Relaxed structures: I41md NbP(001) on I4/m Nb5Te4(100)

10 cells of NbP(001) on 3 of Nb5Te4(100), with [130] along [010]; the film is strained by +4.8% and −2.0% in the plane and −1.1% along its normal. The learned potential PET-MAD placed the film on the substrate, for up to three pairs of terminations. DFT then relaxed up to 6 Å on each side of the interface, with the rest of the substrate held and the rest of the film rigid, and the same atoms of each slab alone.

The interface (95 Nb, 50 P and 36 Te atoms), relaxed in r2SCAN+rVV10:
181
Lattice="0 10.3364 0 -11.0539 0 0 0 0 43.2" pbc="T T F"
Te -11.053 9.508 6.511
Te -7.368 9.508 6.511
Te -3.683 9.508 6.511
Nb -9.215 0.827 8.07
Nb -5.53 0.827 8.07
Nb -1.845 0.827 8.07
Nb -9.212 8.684 8.617
Nb -5.528 8.684 8.617
Nb -1.843 8.684 8.617
Te -7.369 2.81 9.127
Te -3.685 2.81 9.127
Te 0 2.81 9.127
Nb -7.37 0.001 10.046
Nb -3.685 0.001 10.046
Nb -0.001 0.001 10.046
Te -7.371 7.383 10.408
Te -3.686 7.383 10.408
Te -0.002 7.383 10.408
Nb -9.211 1.941 11.141
Nb -5.526 1.941 11.141
Nb -1.842 1.941 11.141
Nb -9.211 9.048 11.845
Nb -5.526 9.048 11.845
Nb -1.842 9.048 11.845
Te -9.211 4.548 12.107
Te -5.527 4.548 12.107
Te -1.842 4.548 12.107
Te -7.369 0.628 12.858
Te -3.685 0.628 12.858
Te 0 0.628 12.858
Nb -7.369 6.403 13.132
Nb -3.685 6.403 13.132
Nb 0 6.403 13.132
Nb -7.369 3.223 13.842
Nb -3.685 3.223 13.842
Nb 0 3.223 13.842
Te -9.212 8.117 14.45
Te -5.527 8.117 14.45
Te -1.842 8.117 14.45
Nb -9.212 5.168 15.078
Nb -5.527 5.168 15.078
Nb -1.842 5.168 15.078
Te -9.212 2.219 15.705
Te -5.527 2.219 15.705
Te -1.842 2.219 15.705
Nb -7.369 7.113 16.312
Nb -3.685 7.113 16.312
Nb 0 7.113 16.312
Nb -7.369 3.933 17.023
Nb -3.685 3.933 17.023
Nb 0 3.933 17.023
Te -0.037 9.691 17.272
Te -7.387 9.592 17.474
Te -3.729 9.607 17.557
Te -9.212 5.822 18.089
Te -1.833 5.832 18.091
Te -5.537 5.909 18.131
Nb -9.189 1.257 18.248
Nb -5.665 1.234 18.314
Nb -1.807 1.25 18.28
Nb -9.442 8.418 19.084
Nb -1.653 8.399 19.299
Te -11.025 2.945 19.48
Nb -5.638 8.657 19.635
Te -3.598 2.974 19.676
Te -7.528 3.067 19.72
Nb -0.011 0.106 20.199
Nb -7.83 10.239 20.294
Nb -3.367 10.329 20.325
Nb -5.594 1.421 20.887
Te -3.503 7.334 21.356
Te -10.89 7.87 21.509
Nb -1.293 1.969 21.698
Nb -9.648 2.408 21.817
Te -7.319 7.475 21.983
Te -0.475 4.603 22.369
Nb -5.198 9.272 22.395
Nb -1.988 9.415 22.658
Nb -10.072 0.033 22.842
Te -7.38 0.966 22.805
Te -3.734 1.545 22.835
Nb -2.152 3.915 24.526
Nb -6.539 6.118 24.534
Nb -3.271 7.219 24.459
Nb -10.986 8.151 24.527
Nb -1.017 0.947 24.631
Nb -9.834 4.936 24.581
Nb -7.65 9.176 24.59
Nb -5.339 2.929 24.744
Nb -8.822 2.005 24.812
Nb -4.287 10.2 24.866
P -7.576 4.055 25.419
P -4.311 5.085 25.377
P -1.073 6.059 25.382
P -8.78 7.06 25.385
P -5.431 8.109 25.45
P -11.024 3.006 25.539
P -2.065 9.156 25.458
P -9.881 10.173 25.492
P -6.535 0.894 25.654
P -3.177 1.982 25.677
Nb -10.422 1.409 27.42
Nb -7.092 2.493 27.442
Nb -3.8 3.537 27.443
Nb -0.494 4.55 27.385
Nb -8.2 5.561 27.366
Nb -4.883 6.581 27.369
Nb -1.551 7.604 27.359
Nb -9.291 8.636 27.375
Nb -2.641 0.353 27.464
Nb -5.982 9.648 27.453
P -9.317 3.504 28.335
P -5.997 4.551 28.345
P -2.681 5.583 28.338
P -10.407 6.586 28.328
P -7.1 7.594 28.337
P -3.765 8.622 28.338
P -0.445 9.657 28.34
P -8.209 0.383 28.352
P -4.879 1.417 28.369
P -1.57 2.466 28.364
Nb -6.541 0.901 30.218
Nb -3.225 1.935 30.218
Nb -10.963 2.968 30.218
Nb -7.646 4.002 30.218
Nb -4.33 5.036 30.218
Nb -1.014 6.069 30.218
Nb -8.752 7.103 30.218
Nb -5.436 8.137 30.218
Nb -2.119 9.17 30.218
Nb -9.857 10.204 30.218
P -1.013 0.901 31.149
P -8.751 1.935 31.149
P -5.435 2.969 31.149
P -2.119 4.002 31.149
P -9.857 5.036 31.149
P -6.54 6.07 31.149
P -3.224 7.103 31.149
P -10.962 8.137 31.149
P -7.646 9.171 31.149
P -4.33 10.204 31.149
Nb -8.193 0.384 33.046
Nb -4.877 1.418 33.046
Nb -1.561 2.451 33.046
Nb -9.299 3.485 33.046
Nb -5.983 4.518 33.046
Nb -2.666 5.552 33.046
Nb -10.404 6.586 33.046
Nb -7.088 7.619 33.046
Nb -3.772 8.653 33.046
Nb -0.456 9.687 33.046
P -2.666 0.383 33.986
P -10.404 1.417 33.986
P -7.088 2.45 33.986
P -3.772 3.484 33.986
P -0.456 4.518 33.986
P -8.193 5.551 33.986
P -4.877 6.585 33.986
P -1.561 7.618 33.986
P -9.299 8.652 33.986
P -5.982 9.686 33.986
Nb -1.004 0.899 35.901
Nb -8.742 1.933 35.901
Nb -5.426 2.966 35.901
Nb -2.11 4 35.901
Nb -9.848 5.034 35.901
Nb -6.531 6.067 35.901
Nb -3.215 7.101 35.901
Nb -10.953 8.134 35.901
Nb -7.637 9.168 35.901
Nb -4.321 10.202 35.901
P -6.534 0.899 36.766
P -3.218 1.932 36.766
P -10.956 2.966 36.766
P -7.64 4 36.766
P -4.323 5.033 36.766
P -1.007 6.067 36.766
P -8.745 7.101 36.766
P -5.429 8.134 36.766
P -2.112 9.168 36.766
P -9.85 10.201 36.766

The strained slab of I41md NbP(001) alone (50 Nb and 50 P atoms), relaxed in r2SCAN+rVV10:
100
Lattice="0 10.3364 0 -11.0539 0 0 0 0 25.6" pbc="T T F"
Nb -1.072 0.873 6.689
Nb -8.811 1.906 6.689
Nb -5.494 2.94 6.69
Nb -2.176 3.973 6.689
Nb -9.916 5.006 6.689
Nb -6.599 6.04 6.689
Nb -3.282 7.074 6.688
Nb -11.021 8.108 6.688
Nb -7.705 9.142 6.689
Nb -4.388 10.176 6.689
P -6.599 0.872 7.456
P -3.283 1.906 7.457
P -11.02 2.939 7.458
P -7.705 3.973 7.456
P -4.387 5.007 7.456
P -1.072 6.041 7.457
P -8.81 7.074 7.456
P -5.493 8.108 7.456
P -2.178 9.141 7.457
P -9.915 10.175 7.457
Nb -2.729 0.356 9.389
Nb -10.467 1.389 9.389
Nb -7.151 2.423 9.389
Nb -3.835 3.457 9.389
Nb -0.519 4.49 9.39
Nb -8.257 5.524 9.389
Nb -4.94 6.557 9.389
Nb -1.624 7.591 9.389
Nb -9.362 8.625 9.389
Nb -6.045 9.658 9.389
P -8.256 0.355 10.335
P -4.94 1.389 10.335
P -1.624 2.423 10.335
P -9.361 3.457 10.335
P -6.045 4.49 10.335
P -2.729 5.524 10.335
P -10.467 6.557 10.335
P -7.151 7.591 10.334
P -3.835 8.625 10.335
P -0.518 9.658 10.335
Nb -6.598 0.872 12.209
Nb -3.281 1.906 12.209
Nb -11.019 2.939 12.209
Nb -7.703 3.973 12.209
Nb -4.387 5.007 12.209
Nb -1.071 6.04 12.209
Nb -8.808 7.074 12.209
Nb -5.492 8.108 12.209
Nb -2.176 9.141 12.209
Nb -9.914 10.175 12.209
P -1.07 0.872 13.139
P -8.808 1.906 13.139
P -5.491 2.94 13.139
P -2.175 3.973 13.139
P -9.913 5.007 13.139
P -6.597 6.041 13.139
P -3.281 7.074 13.139
P -11.018 8.108 13.139
P -7.702 9.142 13.139
P -4.386 10.175 13.139
Nb -8.25 0.355 15.036
Nb -4.934 1.388 15.036
Nb -1.617 2.422 15.036
Nb -9.355 3.456 15.036
Nb -6.039 4.489 15.036
Nb -2.723 5.523 15.036
Nb -10.461 6.557 15.036
Nb -7.144 7.59 15.036
Nb -3.828 8.624 15.036
Nb -0.512 9.658 15.036
P -2.723 0.354 15.976
P -10.46 1.387 15.976
P -7.144 2.421 15.976
P -3.828 3.455 15.976
P -0.512 4.488 15.976
P -8.25 5.522 15.976
P -4.934 6.556 15.976
P -1.617 7.589 15.976
P -9.355 8.623 15.976
P -6.039 9.657 15.976
Nb -1.061 0.87 17.891
Nb -8.799 1.903 17.891
Nb -5.482 2.937 17.891
Nb -2.166 3.971 17.891
Nb -9.904 5.004 17.891
Nb -6.588 6.038 17.891
Nb -3.272 7.072 17.891
Nb -11.009 8.105 17.891
Nb -7.693 9.139 17.891
Nb -4.377 10.173 17.891
P -6.591 0.87 18.756
P -3.274 1.903 18.756
P -11.012 2.937 18.756
P -7.696 3.971 18.756
P -4.38 5.004 18.756
P -1.064 6.038 18.756
P -8.801 7.071 18.756
P -5.485 8.105 18.756
P -2.169 9.139 18.756
P -9.907 10.172 18.756
